Relaxed crystal structures

TiAl5 (Cmmm), relaxed in r2SCAN:
{"group": "Cmmm", "cell": {"a": 3.926, "b": 12.458, "c": 3.871}, "sites": [["Ti", "2a", 0, 0, 0], ["Al", "2c", 0.5, 0, 0.5], ["Al", "4i", 0, 0.3382, 0], ["Al", "4j", 0, 0.1675, 0.5]]}

Ti3PdAl4 (P4/mmm), relaxed in r2SCAN:
{"group": "P4/mmm", "cell": {"a": 2.857, "c": 15.314}, "sites": [["Ti", "1a", 0, 0, 0], ["Ti", "2g", 0, 0, 0.2624], ["Pd", "1b", 0, 0, 0.5], ["Al", "2h", 0.5, 0.5, 0.1306], ["Al", "2h", 0.5, 0.5, 0.3894]]}

Ti3Al5 (P4/mmm), relaxed in r2SCAN:
{"group": "P4/mmm", "cell": {"a": 2.806, "c": 16.373}, "sites": [["Ti", "1a", 0, 0, 0], ["Ti", "2g", 0, 0, 0.2477], ["Al", "1b", 0, 0, 0.5], ["Al", "2h", 0.5, 0.5, 0.1236], ["Al", "2h", 0.5, 0.5, 0.3711]]}

Ti3Al5 (P4/mmm), no spin, relaxed in r2SCAN:
{"group": "P4/mmm", "cell": {"a": 2.81, "c": 16.305}, "sites": [["Ti", "1a", 0, 0, 0], ["Ti", "2g", 0, 0, 0.2477], ["Al", "1b", 0, 0, 0.5], ["Al", "2h", 0.5, 0.5, 0.1236], ["Al", "2h", 0.5, 0.5, 0.371]]}

Ti3Al7 (Cmmm), relaxed in r2SCAN:
{"group": "Cmmm", "cell": {"a": 3.932, "b": 19.992, "c": 3.974}, "sites": [["Ti", "2a", 0, 0, 0], ["Ti", "4i", 0, 0.1932, 0], ["Al", "2c", 0.5, 0, 0.5], ["Al", "4i", 0, 0.401, 0], ["Al", "4j", 0, 0.0993, 0.5], ["Al", "4j", 0, 0.2969, 0.5]]}

TiAuAl2 (P4/mmm), relaxed in r2SCAN:
{"group": "P4/mmm", "cell": {"a": 2.957, "c": 7.35}, "sites": [["Ti", "1a", 0, 0, 0], ["Au", "1b", 0, 0, 0.5], ["Al", "2h", 0.5, 0.5, 0.2553]]}

Ti6Al7 (R-3m), relaxed in r2SCAN:
{"group": "R-3m", "cell": {"a": 5.135, "c": 27.422}, "sites": [["Ti", "6c", 0, 0, 0.166], ["Ti", "6c", 0, 0, 0.3517], ["Ti", "6c", 0, 0, 0.4569], ["Al", "3a", 0, 0, 0], ["Al", "18h", 0.1642, 0.8358, 0.7448]]}

Ti6Al7 (P4/m), relaxed in r2SCAN:
{"group": "P4/m", "cell": {"a": 10.143, "c": 4.044}, "sites": [["Al", "1a", 0, 0, 0], ["Ti", "4j", 0.2227, 0.8521, 0], ["Ti", "4j", 0.3876, 0.0788, 0], ["Ti", "4j", 0.4572, 0.6916, 0], ["Al", "1d", 0.5, 0.5, 0.5], ["Al", "4k", 0.732, 0.3465, 0.5], ["Al", "4k", 0.8846, 0.5795, 0.5], ["Al", "4k", 0.9603, 0.1956, 0.5]]}

Ti6Al7 (R-3m), relaxed in PBEsol:
{"group": "R-3m", "cell": {"a": 5.12, "c": 27.184}, "sites": [["Ti", "6c", 0, 0, 0.1659], ["Ti", "6c", 0, 0, 0.3517], ["Ti", "6c", 0, 0, 0.4575], ["Al", "3a", 0, 0, 0], ["Al", "18h", 0.1641, 0.8359, 0.7451]]}

Ti3Al5 (P4/mmm), no spin, relaxed in r2SCAN:
{"group": "P4/mmm", "cell": {"a": 5.617, "c": 4.026}, "sites": [["Al", "1a", 0, 0, 0], ["Ti", "1c", 0.5, 0.5, 0], ["Ti", "2f", 0, 0.5, 0], ["Al", "4k", 0.2543, 0.2543, 0.5]]}
